Relaxed structures from a DFT study of Y on Te's site in free-standing monolayer 2H-MoTe2

They can include metastable forms and reference structures, such as a clean host or a free molecule. Learned potentials proposed many of the starting structures, and made any amorphous part.

A slab (Mo36Te71Y, charge +1, net moment 2 μB), relaxed in HSE06:
108
Lattice="21.0747 0 0 -10.5374 18.2512 0 0 0 20" pbc="T T F"
Te 0 2.029 7.947
Te 3.533 2.027 8.102
Te 17.542 2.028 8.102
Te -1.766 5.088 8.102
Te 1.766 5.089 8.102
Te -8.769 17.22 8.1
Te 8.769 17.22 8.1
Te 7.024 2.041 8.203
Te 10.537 2.037 8.216
Te 14.051 2.041 8.203
Te 5.275 5.074 8.194
Te 8.784 5.075 8.218
Te 12.291 5.075 8.218
Te 15.8 5.074 8.194
Te -3.523 8.105 8.203
Te 0 8.128 8.174
Te 3.523 8.106 8.202
Te 7.03 8.112 8.218
Te 10.537 8.112 8.223
Te 14.044 8.112 8.218
Te -5.275 11.15 8.216
Te 8.784 11.149 8.218
Te 12.291 11.149 8.218
Te -1.761 11.156 8.201
Te 1.761 11.156 8.201
Te 5.275 11.15 8.215
Te -7.036 14.19 8.203
Te -3.514 14.191 8.201
Te 0 14.196 8.205
Te 3.513 14.191 8.201
Te 7.036 14.19 8.202
Te 10.537 14.188 8.193
Te -5.255 17.23 8.174
Te -1.752 17.242 8.201
Te 1.752 17.242 8.201
Te 5.254 17.23 8.174
Mo 0 0.094 9.802
Mo -1.673 2.995 9.806
Mo 1.675 2.995 9.804
Mo 3.486 0.016 9.912
Mo 17.589 0.015 9.912
Mo 0 6.054 9.913
Mo 7.014 0.007 9.979
Mo 10.537 0.004 9.995
Mo 14.06 0.007 9.979
Mo 5.226 3.046 9.966
Mo 8.774 3.048 10.003
Mo 12.301 3.047 10.003
Mo 15.848 3.045 9.966
Mo 3.494 6.047 9.966
Mo 17.581 6.046 9.966
Mo 7.019 6.081 10.002
Mo 10.537 6.086 10.012
Mo 14.056 6.081 10.002
Mo -1.756 9.115 9.979
Mo 1.756 9.114 9.979
Mo 5.269 9.117 10.002
Mo 8.783 9.125 10.012
Mo 12.292 9.125 10.012
Mo 15.806 9.117 10.002
Mo -3.515 12.167 9.995
Mo 0 12.162 9.99
Mo 3.515 12.167 9.995
Mo 7.033 12.172 10.002
Mo 10.537 12.175 10.002
Mo 14.042 12.172 10.002
Mo -5.279 15.216 9.979
Mo -1.762 15.213 9.99
Mo 1.761 15.213 9.99
Mo 5.279 15.216 9.978
Mo 8.805 15.245 9.965
Mo 12.269 15.245 9.965
Te 3.388 2.018 11.705
Te 17.686 2.018 11.706
Te -1.685 4.968 11.705
Te 1.685 4.968 11.705
Te 0 8.07 11.74
Te -8.834 17.35 11.705
Te -5.305 17.259 11.739
Te 5.305 17.259 11.739
Te 8.834 17.35 11.704
Te 6.986 2.033 11.765
Te 10.537 2.029 11.786
Te 14.088 2.033 11.766
Te 5.246 5.058 11.769
Te 8.774 5.068 11.796
Te 12.3 5.068 11.796
Te 15.829 5.057 11.769
Te -3.497 8.077 11.765
Te 3.497 8.077 11.765
Te 7.02 8.108 11.796
Te 10.537 8.112 11.802
Te 14.055 8.108 11.796
Te -1.756 11.141 11.775
Te 1.755 11.141 11.775
Te -5.269 11.154 11.786
Te 5.269 11.154 11.786
Te 8.782 11.161 11.795
Te 12.292 11.161 11.795
Te -7.048 14.227 11.765
Te -3.524 14.203 11.775
Te 0 14.196 11.774
Te 3.523 14.203 11.775
Te 7.048 14.227 11.764
Te 10.537 14.222 11.769
Te -1.768 17.244 11.775
Te 1.768 17.244 11.775
Y 0.004 2.017 12.053

A slab (Mo36Te71Y, charge +1), relaxed in HSE06:
108
Lattice="21.0747 0 0 -10.5374 18.2512 0 0 0 20" pbc="T T F"
Te 0 2.029 7.945
Te -1.772 5.091 8.066
Te 1.773 5.092 8.065
Te -8.747 17.203 8.086
Te 8.746 17.203 8.085
Te 3.467 2.042 8.169
Te 7.003 2.044 8.214
Te 10.537 2.041 8.226
Te 14.071 2.044 8.213
Te 17.607 2.042 8.169
Te 5.264 5.066 8.201
Te 8.778 5.067 8.226
Te 12.297 5.067 8.226
Te 15.81 5.065 8.201
Te -3.527 8.108 8.181
Te 0 8.136 8.157
Te 3.527 8.109 8.18
Te 7.031 8.103 8.206
Te 10.538 8.098 8.216
Te 14.044 8.102 8.207
Te -5.273 11.147 8.199
Te 5.273 11.147 8.198
Te 8.782 11.136 8.201
Te 12.293 11.136 8.202
Te -1.762 11.168 8.178
Te 1.762 11.168 8.177
Te -7.032 14.185 8.195
Te -3.514 14.201 8.19
Te 0 14.21 8.195
Te 3.514 14.201 8.19
Te 7.032 14.185 8.195
Te 10.537 14.171 8.164
Te -5.26 17.241 8.173
Te 5.26 17.241 8.173
Te -1.758 17.254 8.21
Te 1.758 17.254 8.209
Mo -0.001 0.036 9.775
Mo -1.55 3.116 9.827
Mo 1.55 3.118 9.826
Mo 0 6.025 9.879
Mo 8.821 15.223 9.948
Mo 12.254 15.223 9.949
Mo -7.064 18.227 9.924
Mo 7.064 18.227 9.923
Mo 7 0.012 9.988
Mo 10.537 0.009 10.002
Mo 14.074 0.012 9.988
Mo 8.764 3.042 10.012
Mo 12.311 3.042 10.012
Mo 5.217 3.054 9.983
Mo 15.857 3.053 9.983
Mo -3.462 6.054 9.957
Mo 3.462 6.055 9.956
Mo 7.008 6.085 10.003
Mo 10.537 6.08 10.013
Mo 14.067 6.084 10.003
Mo -1.766 9.127 9.953
Mo 1.766 9.127 9.953
Mo 5.269 9.114 9.986
Mo 8.782 9.117 10
Mo 12.293 9.117 10.001
Mo 15.806 9.113 9.987
Mo -3.515 12.171 9.978
Mo 0 12.167 9.97
Mo 3.515 12.171 9.977
Mo 7.03 12.159 9.985
Mo 10.537 12.165 9.983
Mo 14.044 12.159 9.986
Mo -5.276 15.222 9.972
Mo -1.764 15.215 9.985
Mo 1.764 15.215 9.984
Mo 5.276 15.222 9.972
Te 3.321 2.035 11.677
Te 17.753 2.034 11.677
Te -1.657 5.014 11.731
Te 1.658 5.015 11.731
Te 0 8.074 11.696
Te -7.051 14.214 11.745
Te 7.051 14.214 11.744
Te -8.84 17.306 11.705
Te 8.839 17.306 11.705
Te 6.972 2.034 11.781
Te 10.537 2.031 11.794
Te 14.102 2.034 11.781
Te 5.225 5.071 11.77
Te 8.767 5.07 11.797
Te 12.308 5.07 11.797
Te 15.85 5.07 11.77
Te -3.49 8.089 11.752
Te 3.49 8.089 11.751
Te 7.015 8.112 11.789
Te 10.537 8.11 11.796
Te 14.059 8.111 11.79
Te -1.754 11.146 11.755
Te 1.754 11.146 11.755
Te -5.265 11.151 11.77
Te 5.265 11.152 11.769
Te 8.782 11.154 11.779
Te 12.293 11.154 11.78
Te -3.525 14.201 11.767
Te 0 14.195 11.763
Te 3.525 14.201 11.766
Te 10.537 14.197 11.759
Te -1.772 17.243 11.776
Te 1.772 17.243 11.775
Te -5.309 17.253 11.751
Te 5.309 17.252 11.751
Y 0.001 1.76 12.055

A slab (Mo36Te71Y, charge +1), relaxed in HSE06:
108
Lattice="21.0747 0 0 -10.5374 18.2512 0 0 0 20" pbc="T T F"
Te 0.007 2.024 7.955
Te 3.545 2.026 8.071
Te 17.528 2.02 8.091
Te -1.766 5.104 8.091
Te 1.754 5.063 8.125
Te -8.763 17.21 8.071
Te 8.786 17.242 8.125
Te 7.031 2.039 8.184
Te 10.538 2.035 8.202
Te 14.049 2.04 8.195
Te 5.268 5.07 8.194
Te 8.781 5.077 8.205
Te 12.286 5.077 8.204
Te 15.793 5.078 8.174
Te -3.523 8.107 8.195
Te 0.004 8.123 8.17
Te 3.519 8.095 8.203
Te 7.025 8.111 8.215
Te 10.531 8.115 8.213
Te 14.04 8.115 8.204
Te 1.766 11.149 8.201
Te 5.278 11.149 8.216
Te -5.274 11.151 8.202
Te -1.756 11.153 8.19
Te 8.782 11.154 8.215
Te 12.288 11.151 8.206
Te -7.031 14.185 8.184
Te -3.506 14.186 8.184
Te 0.007 14.191 8.196
Te 3.522 14.19 8.201
Te 7.043 14.198 8.203
Te 10.537 14.196 8.194
Te -5.251 17.227 8.165
Te -1.745 17.237 8.184
Te 1.758 17.238 8.19
Te 5.261 17.229 8.17
Mo 0.081 0.094 9.808
Mo 1.715 2.925 9.809
Mo -1.701 3.01 9.789
Mo 3.471 0.024 9.893
Mo 17.57 0.037 9.915
Mo -0.028 6.06 9.915
Mo 7.027 0.007 9.961
Mo 10.541 0.001 9.982
Mo 14.061 0.002 9.971
Mo 5.228 3.024 9.954
Mo 8.773 3.047 9.988
Mo 12.296 3.049 9.989
Mo 15.845 3.059 9.954
Mo 3.493 6.042 9.969
Mo 17.568 6.042 9.954
Mo 7.019 6.075 9.996
Mo 10.534 6.087 10
Mo 14.051 6.083 9.988
Mo -1.752 9.115 9.971
Mo 1.756 9.106 9.979
Mo 5.265 9.113 10.002
Mo 8.78 9.127 10.006
Mo 12.289 9.128 10
Mo 15.801 9.12 9.989
Mo -3.511 12.165 9.982
Mo 0.001 12.159 9.983
Mo 3.518 12.165 9.994
Mo 7.034 12.177 10.002
Mo 10.542 12.177 9.996
Mo 14.041 12.172 9.989
Mo -5.274 15.204 9.961
Mo -1.758 15.211 9.975
Mo 1.764 15.213 9.983
Mo 5.286 15.22 9.979
Mo 8.808 15.248 9.969
Mo -8.786 15.254 9.955
Te 3.411 1.997 11.714
Te 14.083 2.037 11.75
Te 17.668 2.032 11.704
Te 1.674 4.94 11.689
Te -1.706 4.977 11.704
Te -3.503 8.079 11.75
Te -0.004 8.071 11.741
Te -8.805 17.342 11.714
Te -5.302 17.257 11.711
Te 5.302 17.261 11.741
Te 8.853 17.373 11.69
Te 6.994 2.026 11.754
Te 10.537 2.027 11.772
Te 5.248 5.043 11.76
Te 8.776 5.065 11.786
Te 12.297 5.07 11.782
Te 15.817 5.064 11.761
Te 3.495 8.07 11.769
Te 7.019 8.103 11.79
Te 10.537 8.112 11.792
Te 14.052 8.109 11.782
Te -1.756 11.141 11.767
Te 1.755 11.139 11.771
Te -5.268 11.155 11.772
Te 5.271 11.153 11.784
Te 8.786 11.163 11.79
Te 12.295 11.161 11.786
Te -7.038 14.224 11.755
Te -3.519 14.201 11.761
Te 0.001 14.195 11.764
Te 3.525 14.204 11.771
Te 7.053 14.231 11.769
Te 10.551 14.227 11.761
Te -1.764 17.241 11.761
Te 1.768 17.244 11.767
Y -0.151 2.112 12.045

A slab (Mo36Te71Y, net moment 1 μB), relaxed in HSE06:
108
Lattice="21.0747 0 0 -10.5374 18.2512 0 0 0 20" pbc="T T F"
Te 0.002 2.029 8.005
Te 3.525 2.012 8.126
Te 17.549 2.021 8.137
Te -1.767 5.126 8.096
Te 1.75 5.094 8.12
Te -8.737 17.198 8.095
Te 8.764 17.224 8.131
Te 7.021 2.033 8.215
Te 10.537 2.034 8.231
Te 14.055 2.038 8.221
Te 5.257 5.063 8.214
Te 8.774 5.068 8.232
Te 12.288 5.071 8.231
Te 15.801 5.073 8.202
Te -3.523 8.116 8.211
Te 0 8.146 8.179
Te 3.515 8.107 8.213
Te 7.021 8.106 8.231
Te 10.531 8.107 8.233
Te 14.043 8.111 8.225
Te 8.779 11.147 8.229
Te 12.29 11.146 8.224
Te -5.271 11.152 8.22
Te -1.757 11.166 8.207
Te 1.764 11.164 8.214
Te 5.272 11.15 8.228
Te -7.026 14.183 8.211
Te -3.503 14.19 8.207
Te 0.007 14.201 8.217
Te 3.518 14.196 8.218
Te 7.035 14.193 8.22
Te 10.538 14.187 8.2
Te -5.241 17.222 8.182
Te -1.745 17.241 8.216
Te 1.759 17.243 8.219
Te 5.261 17.234 8.193
Mo 0.059 0.035 9.814
Mo 1.679 3.007 9.832
Mo -1.684 3.078 9.819
Mo 17.576 0.005 9.942
Mo -0.03 6.088 9.922
Mo -7.04 18.223 9.925
Mo 7.022 0 9.991
Mo 10.542 0.002 10.011
Mo 14.064 0.004 9.998
Mo 5.229 3.028 9.98
Mo 8.77 3.04 10.016
Mo 12.299 3.044 10.016
Mo 15.841 3.055 9.981
Mo -3.496 6.058 9.971
Mo 3.48 6.058 9.978
Mo 7.009 6.075 10.014
Mo 10.532 6.081 10.021
Mo 14.055 6.083 10.01
Mo -1.755 9.133 9.984
Mo 1.755 9.125 9.989
Mo 5.262 9.117 10.014
Mo 8.777 9.121 10.02
Mo 12.289 9.122 10.017
Mo 15.802 9.123 10.007
Mo -3.511 12.169 10.002
Mo 0.001 12.169 10
Mo 3.516 12.171 10.009
Mo 7.029 12.169 10.014
Mo 10.539 12.171 10.008
Mo 14.046 12.164 10.007
Mo -8.797 15.234 9.97
Mo -5.263 15.208 9.985
Mo -1.755 15.211 10.001
Mo 1.764 15.214 10.006
Mo 5.278 15.22 9.997
Mo 8.81 15.231 9.978
Te 3.383 1.997 11.71
Te 17.687 2.036 11.713
Te -1.693 5.002 11.729
Te 1.664 4.98 11.711
Te -8.812 17.323 11.729
Te 8.848 17.335 11.714
Te 6.984 2.025 11.781
Te 10.536 2.028 11.799
Te 14.089 2.036 11.779
Te 5.228 5.048 11.776
Te 8.767 5.064 11.804
Te 12.299 5.069 11.803
Te 15.831 5.067 11.777
Te -3.497 8.087 11.767
Te -0.005 8.09 11.75
Te 3.489 8.08 11.779
Te 7.012 8.103 11.803
Te 10.534 8.109 11.808
Te 14.054 8.109 11.8
Te -1.755 11.149 11.785
Te 1.755 11.147 11.786
Te -5.266 11.155 11.792
Te 5.267 11.152 11.798
Te 8.783 11.158 11.801
Te 12.293 11.157 11.799
Te -7.04 14.219 11.767
Te -3.517 14.2 11.785
Te 0.003 14.197 11.787
Te 3.525 14.204 11.791
Te 7.051 14.223 11.777
Te 10.546 14.215 11.777
Te -5.293 17.245 11.752
Te -1.763 17.24 11.787
Te 1.771 17.244 11.792
Te 5.304 17.257 11.766
Y -0.114 1.944 11.995

A slab (Mo36Te71Y, charge +2, net moment 1 μB), relaxed in HSE06:
108
Lattice="21.0747 0 0 -10.5374 18.2512 0 0 0 20" pbc="T T F"
Te 0.001 2.029 7.9
Te -1.774 5.087 8.048
Te -8.773 17.213 8.048
Te 3.507 2.048 8.088
Te 17.558 2.036 8.098
Te 1.772 5.057 8.083
Te 8.782 17.228 8.093
Te 7.022 2.046 8.169
Te 10.538 2.041 8.191
Te 14.057 2.046 8.179
Te 5.276 5.074 8.173
Te 8.785 5.077 8.187
Te 12.292 5.077 8.19
Te 15.8 5.078 8.171
Te -3.525 8.105 8.17
Te 0.004 8.115 8.155
Te 3.527 8.101 8.167
Te 7.034 8.112 8.186
Te 10.538 8.112 8.195
Te 14.042 8.114 8.183
Te 5.279 11.148 8.189
Te 8.787 11.148 8.188
Te 12.292 11.146 8.183
Te -5.275 11.15 8.187
Te -1.759 11.155 8.164
Te 1.766 11.155 8.168
Te -7.037 14.188 8.17
Te -3.513 14.194 8.165
Te 0.004 14.199 8.177
Te 3.523 14.196 8.174
Te 7.043 14.192 8.177
Te 10.542 14.186 8.169
Te -5.264 17.241 8.156
Te -1.751 17.247 8.169
Te 1.761 17.248 8.175
Te 5.267 17.237 8.156
Mo 0.062 0.104 9.772
Mo -1.627 3.046 9.776
Mo 1.621 2.973 9.799
Mo 3.44 0.034 9.88
Mo 7.018 0.019 9.95
Mo 17.6 0.021 9.901
Mo 5.221 3.036 9.943
Mo 15.849 3.058 9.947
Mo -3.473 6.04 9.939
Mo -0.007 6.002 9.878
Mo 3.481 6.046 9.941
Mo -1.763 9.114 9.946
Mo 1.77 9.111 9.948
Mo -5.283 15.211 9.947
Mo 8.815 15.238 9.945
Mo -8.8 15.263 9.939
Mo 10.539 0.005 9.968
Mo 14.07 0.014 9.958
Mo 8.766 3.052 9.975
Mo 12.305 3.052 9.978
Mo 7.023 6.084 9.976
Mo 10.538 6.085 9.985
Mo 14.056 6.09 9.976
Mo 5.27 9.108 9.974
Mo 8.782 9.126 9.984
Mo 12.295 9.126 9.983
Mo 15.803 9.111 9.972
Mo -3.509 12.17 9.962
Mo 0.002 12.156 9.957
Mo 3.517 12.168 9.966
Mo 7.039 12.172 9.976
Mo 10.545 12.17 9.975
Mo 14.036 12.173 9.972
Mo -1.765 15.218 9.958
Mo 1.769 15.217 9.962
Mo 5.29 15.22 9.957
Te 3.372 2.022 11.68
Te 6.986 2.034 11.746
Te 14.086 2.039 11.746
Te 17.692 2.037 11.679
Te -1.676 4.972 11.703
Te 1.679 4.956 11.683
Te 5.247 5.059 11.741
Te 15.829 5.072 11.745
Te -3.496 8.079 11.738
Te 0.003 8.055 11.693
Te 3.498 8.077 11.745
Te -1.753 11.14 11.745
Te 1.757 11.14 11.746
Te -7.045 14.226 11.737
Te -3.523 14.205 11.745
Te 0 14.196 11.739
Te 3.527 14.204 11.75
Te 7.052 14.221 11.744
Te 10.549 14.214 11.743
Te -1.769 17.246 11.747
Te -5.317 17.269 11.696
Te 5.309 17.261 11.724
Te 8.851 17.341 11.679
Te -8.828 17.354 11.701
Te 10.535 2.032 11.758
Te 8.776 5.07 11.772
Te 12.301 5.073 11.772
Te 7.022 8.108 11.772
Te 10.538 8.113 11.775
Te 14.054 8.113 11.773
Te -5.266 11.155 11.751
Te 5.27 11.15 11.756
Te 8.787 11.159 11.771
Te 12.296 11.157 11.772
Te 1.77 17.246 11.75
Y -0.195 1.902 12.1

A slab (Mo36Te71Y, charge -1), relaxed in r2SCAN+rVV10:
108
Lattice="21.2375 0 0 -10.6187 18.3922 0 0 0 20" pbc="T T F"
Te 0.001 2.044 8.066
Te 3.582 2.018 8.121
Te 17.657 2.018 8.121
Te -1.768 5.158 8.121
Te 1.769 5.158 8.121
Te -8.805 17.348 8.122
Te 8.806 17.348 8.122
Te 7.085 2.045 8.227
Te 10.619 2.045 8.246
Te 14.153 2.045 8.227
Te 5.303 5.105 8.224
Te 8.849 5.109 8.246
Te 12.39 5.109 8.246
Te 15.936 5.105 8.223
Te -3.543 8.179 8.227
Te 0.001 8.205 8.202
Te 3.544 8.179 8.227
Te 7.079 8.174 8.246
Te 14.16 8.174 8.246
Te -5.309 11.24 8.246
Te -1.771 11.25 8.23
Te 1.773 11.249 8.23
Te 5.311 11.24 8.246
Te 8.85 11.241 8.246
Te 12.389 11.241 8.246
Te -7.077 14.3 8.227
Te -3.532 14.299 8.23
Te 0.001 14.305 8.237
Te 3.533 14.299 8.23
Te 7.078 14.3 8.227
Te 10.619 14.313 8.224
Te -5.283 17.356 8.203
Te -1.76 17.368 8.23
Te 1.761 17.368 8.23
Te 5.284 17.356 8.202
Te 10.619 8.175 8.254
Mo 0.001 0.002 9.834
Mo -1.768 3.065 9.834
Mo 1.769 3.065 9.834
Mo 0.001 6.136 9.949
Mo -7.074 18.39 9.949
Mo 7.076 18.39 9.949
Mo 5.281 3.049 9.993
Mo 15.958 3.049 9.993
Mo 8.843 3.064 10.036
Mo 12.395 3.064 10.036
Mo -3.51 6.115 9.993
Mo 3.511 6.114 9.993
Mo 7.072 6.126 10.032
Mo 10.619 6.128 10.043
Mo 14.167 6.126 10.032
Mo -5.304 9.192 10.036
Mo -1.769 9.203 10.014
Mo 1.77 9.203 10.014
Mo 5.305 9.192 10.036
Mo 8.847 9.198 10.043
Mo 12.392 9.198 10.043
Mo -7.08 12.268 10.036
Mo -3.534 12.265 10.032
Mo 0.001 12.26 10.028
Mo 3.535 12.264 10.032
Mo 7.081 12.268 10.036
Mo 10.619 12.271 10.032
Mo -5.303 15.325 10.014
Mo -1.77 15.328 10.028
Mo 1.772 15.328 10.028
Mo 5.304 15.324 10.014
Mo -8.848 15.361 9.993
Mo 8.849 15.361 9.993
Mo -3.534 18.389 10.014
Mo 0.001 18.387 10.032
Mo 3.535 18.389 10.014
Te 3.426 2.03 11.742
Te 17.813 2.03 11.742
Te -1.7 5.017 11.743
Te 1.701 5.017 11.742
Te -8.894 17.477 11.743
Te 8.895 17.476 11.742
Te 7.044 2.042 11.806
Te 10.619 2.041 11.825
Te 14.195 2.042 11.806
Te 5.274 5.088 11.793
Te 8.838 5.104 11.83
Te 12.4 5.104 11.83
Te 15.965 5.088 11.793
Te -3.519 8.144 11.806
Te 0.001 8.148 11.781
Te 3.52 8.144 11.806
Te 7.07 8.167 11.83
Te 10.619 8.175 11.834
Te 14.169 8.167 11.83
Te -5.306 11.242 11.825
Te -1.767 11.233 11.821
Te 1.768 11.233 11.821
Te 5.307 11.242 11.825
Te 8.851 11.252 11.83
Te 12.388 11.252 11.831
Te -7.095 14.338 11.806
Te -3.544 14.311 11.822
Te 0.001 14.305 11.819
Te 3.545 14.311 11.821
Te 7.096 14.338 11.806
Te 10.619 14.347 11.793
Te -5.332 17.384 11.781
Te -1.777 17.373 11.822
Te 1.778 17.373 11.821
Te 5.333 17.384 11.781
Y 0.001 2.045 11.934

A slab (Mo36Te71Y, charge -1), relaxed in r2SCAN+rVV10:
108
Lattice="21.2375 0 0 -10.6187 18.3922 0 0 0 20" pbc="T T F"
Te 0 2.043 8.062
Te 3.578 2.017 8.125
Te 17.656 2.017 8.122
Te -1.766 5.154 8.125
Te 1.768 5.158 8.121
Te -8.805 17.347 8.122
Te 8.807 17.35 8.126
Te 7.083 2.046 8.226
Te 10.619 2.045 8.242
Te 14.154 2.046 8.226
Te 5.302 5.104 8.22
Te 8.848 5.108 8.242
Te 12.39 5.109 8.242
Te 15.935 5.105 8.22
Te -3.543 8.176 8.225
Te 0 8.204 8.198
Te 3.544 8.177 8.226
Te 7.078 8.174 8.243
Te 10.619 8.175 8.248
Te 14.159 8.174 8.242
Te -5.311 11.239 8.241
Te -1.772 11.249 8.227
Te 1.772 11.249 8.227
Te 5.311 11.24 8.242
Te 8.849 11.241 8.243
Te 12.388 11.241 8.242
Te -7.079 14.3 8.227
Te -3.533 14.299 8.227
Te 0 14.305 8.233
Te 3.533 14.299 8.228
Te 7.079 14.301 8.227
Te 10.618 14.314 8.222
Te -5.283 17.356 8.2
Te -1.761 17.368 8.227
Te 1.761 17.368 8.227
Te 5.284 17.356 8.201
Mo 0.006 0.006 9.836
Mo -1.767 3.057 9.835
Mo 1.762 3.066 9.835
Mo 0.003 6.139 9.949
Mo 17.69 0 9.95
Mo 5.28 3.052 9.993
Mo 8.844 3.064 10.032
Mo 12.394 3.064 10.032
Mo 15.959 3.051 9.992
Mo -3.513 6.112 9.991
Mo 3.513 6.112 9.992
Mo 7.07 6.125 10.029
Mo 10.619 6.129 10.038
Mo 14.167 6.125 10.028
Mo -5.304 9.193 10.032
Mo -1.768 9.201 10.011
Mo 1.767 9.202 10.011
Mo 5.305 9.193 10.033
Mo 8.847 9.197 10.039
Mo 12.39 9.197 10.038
Mo -7.08 12.266 10.032
Mo -3.536 12.264 10.028
Mo 0 12.261 10.024
Mo 3.536 12.264 10.029
Mo 7.08 12.268 10.033
Mo 10.619 12.272 10.029
Mo -5.303 15.326 10.012
Mo -1.77 15.327 10.025
Mo 1.77 15.328 10.025
Mo 5.304 15.325 10.013
Mo -8.851 15.36 9.994
Mo 8.851 15.36 9.994
Mo -7.074 18.386 9.95
Mo -3.535 18.388 10.012
Mo 0 18.388 10.029
Mo 3.535 18.388 10.012
Te 3.424 2.03 11.741
Te 17.811 2.03 11.745
Te -1.7 5.015 11.739
Te 1.701 5.018 11.743
Te -8.893 17.475 11.745
Te 8.895 17.478 11.741
Te 7.043 2.042 11.803
Te 10.619 2.041 11.822
Te 14.194 2.042 11.803
Te 5.275 5.089 11.794
Te 8.838 5.104 11.826
Te 12.399 5.105 11.826
Te 15.963 5.089 11.793
Te -3.52 8.144 11.803
Te 0 8.149 11.781
Te 3.52 8.144 11.803
Te 7.07 8.167 11.826
Te 10.619 8.174 11.83
Te 14.168 8.167 11.825
Te -5.307 11.24 11.822
Te -1.768 11.232 11.817
Te 1.767 11.233 11.818
Te 5.307 11.241 11.823
Te 8.85 11.251 11.827
Te 12.387 11.251 11.826
Te -7.095 14.336 11.803
Te -3.544 14.31 11.818
Te 0 14.305 11.816
Te 3.544 14.31 11.818
Te 7.096 14.337 11.805
Te 10.619 14.345 11.794
Te -5.331 17.383 11.781
Te -1.777 17.372 11.818
Te 1.777 17.372 11.818
Te 5.331 17.384 11.781
Y 0.002 2.041 11.938

A slab (Mo36Te71Y, charge -2, net moment 1 μB), relaxed in r2SCAN+rVV10:
108
Lattice="21.2375 0 0 -10.6187 18.3922 0 0 0 20" pbc="T T F"
Te -0.164 1.948 7.992
Te 17.561 1.998 8.04
Te 8.74 17.271 8.039
Te -1.804 5.177 8.139
Te -8.808 17.307 8.14
Te 7.208 1.95 8.191
Te 14.103 2.023 8.179
Te 12.372 5.109 8.247
Te 15.913 5.108 8.244
Te 3.522 8.331 8.191
Te 8.841 11.224 8.247
Te 3.498 14.289 8.214
Te 7.034 14.265 8.179
Te 10.611 14.29 8.244
Te 1.736 17.341 8.214
Te 5.234 17.326 8.172
Te 10.633 2.019 8.273
Te 8.821 5.087 8.296
Te -3.549 8.194 8.267
Te 0.002 8.22 8.31
Te 7.047 8.16 8.295
Te 10.603 8.165 8.291
Te 14.152 8.178 8.261
Te -5.321 11.233 8.291
Te 12.389 11.231 8.261
Te -1.792 11.25 8.26
Te 1.734 11.281 8.264
Te 5.295 11.262 8.273
Te -7.067 14.287 8.268
Te -3.541 14.28 8.26
Te -0.02 14.292 8.259
Te -5.267 17.348 8.308
Te -1.751 17.318 8.265
Te 3.538 1.986 8.42
Te 1.72 5.134 8.42
Te 5.239 5.068 8.411
Mo 19.269 3.063 9.791
Mo 10.514 18.22 9.79
Mo 7.045 18.371 9.886
Mo 15.883 2.99 9.96
Mo 12.414 3.056 10.032
Mo -3.521 6.118 10.014
Mo 14.133 6.129 10.038
Mo 10.605 12.239 10.038
Mo 7.084 12.286 10.032
Mo -8.852 15.349 10.014
Mo 1.765 15.323 10.033
Mo 5.278 15.292 9.987
Mo 8.762 15.323 9.96
Mo 3.494 18.382 9.987
Mo 5.647 2.803 10.133
Mo 8.87 3.021 10.079
Mo 7.093 6.138 10.106
Mo 10.611 6.098 10.066
Mo -0.136 6.178 10.079
Mo 3.479 6.553 10.133
Mo -1.795 9.245 10.07
Mo 5.281 9.234 10.08
Mo 8.817 9.205 10.066
Mo 12.39 9.196 10.064
Mo 15.916 9.178 10.07
Mo 1.809 9.289 10.091
Mo -3.537 12.262 10.073
Mo -0.031 12.272 10.066
Mo 3.504 12.299 10.051
Mo 14.137 12.259 10.07
Mo -5.278 15.28 10.07
Mo -1.776 15.293 10.066
Mo -7.103 18.248 10.079
Mo 0.016 18.343 10.05
Mo -3.44 18.379 10.091
Mo 3.388 3.998 10.195
Y 0.923 2.574 10.614
Te 17.728 1.986 11.704
Te 5.317 17.374 11.729
Te 8.813 17.423 11.705
Te 10.685 2.012 11.834
Te 14.181 2.01 11.807
Te -1.786 4.926 11.788
Te 15.935 5.048 11.768
Te 12.402 5.088 11.845
Te -3.54 8.13 11.843
Te 10.608 8.167 11.84
Te 5.315 11.311 11.834
Te 8.837 11.26 11.845
Te -7.118 14.327 11.842
Te 3.541 14.335 11.833
Te 7.061 14.339 11.807
Te 10.57 14.34 11.768
Te -9.016 17.449 11.786
Te 1.797 17.356 11.833
Te 5.277 5.09 11.875
Te 8.859 5.084 11.875
Te -0.027 8.229 11.856
Te 7.064 8.194 11.876
Te 14.151 8.151 11.855
Te -5.326 11.23 11.854
Te 12.365 11.244 11.855
Te -1.789 11.252 11.88
Te 1.747 11.317 11.876
Te -3.538 14.281 11.88
Te 0.008 14.309 11.851
Te -5.274 17.319 11.858
Te -1.714 17.311 11.876
Te 3.681 1.896 11.951
Te 7.281 1.93 12.007
Te 1.713 5.302 11.952
Te 3.542 8.404 12.008
